Relaxed structures from a DFT study of gaseous GeH2Cl2; name: dichlorogermane

They can include metastable forms and fragments. An ion may have rearranged or come apart. Learned potentials proposed many of the starting structures.

The neutral form of GeH2Cl2 (2 Cl, 1 Ge and 2 H atoms, singlet), relaxed in ωB97X-D3(BJ):
5
pbc="F F F"
Ge -0.158 -0.046 -0.071
H -0.283 -1.136 -1.128
H -1.463 0.623 0.344
Cl 0.742 -0.9 1.666
Cl 1.163 1.459 -0.812

The cation of GeH2Cl2 (2 Cl, 1 Ge and 2 H atoms, charge +1, doublet), relaxed in ωB97X-D3(BJ):
5
pbc="F F F"
Ge -0.133 0.402 -0.065
H -1.558 0.575 -0.539
H 0.873 1.497 0.204
Cl 0.818 -1.304 -1.057
Cl 0 -1.17 1.457

The anion of GeH2Cl2 (2 Cl, 1 Ge and 2 H atoms, charge -1, doublet), relaxed in ωB97X-D3(BJ):
5
pbc="F F F"
Ge 0.197 0.019 0.061
H -0.337 -0.969 -1.008
H -1.008 0.836 0.594
Cl 0.216 -1.576 1.864
Cl 0.932 1.69 -1.512
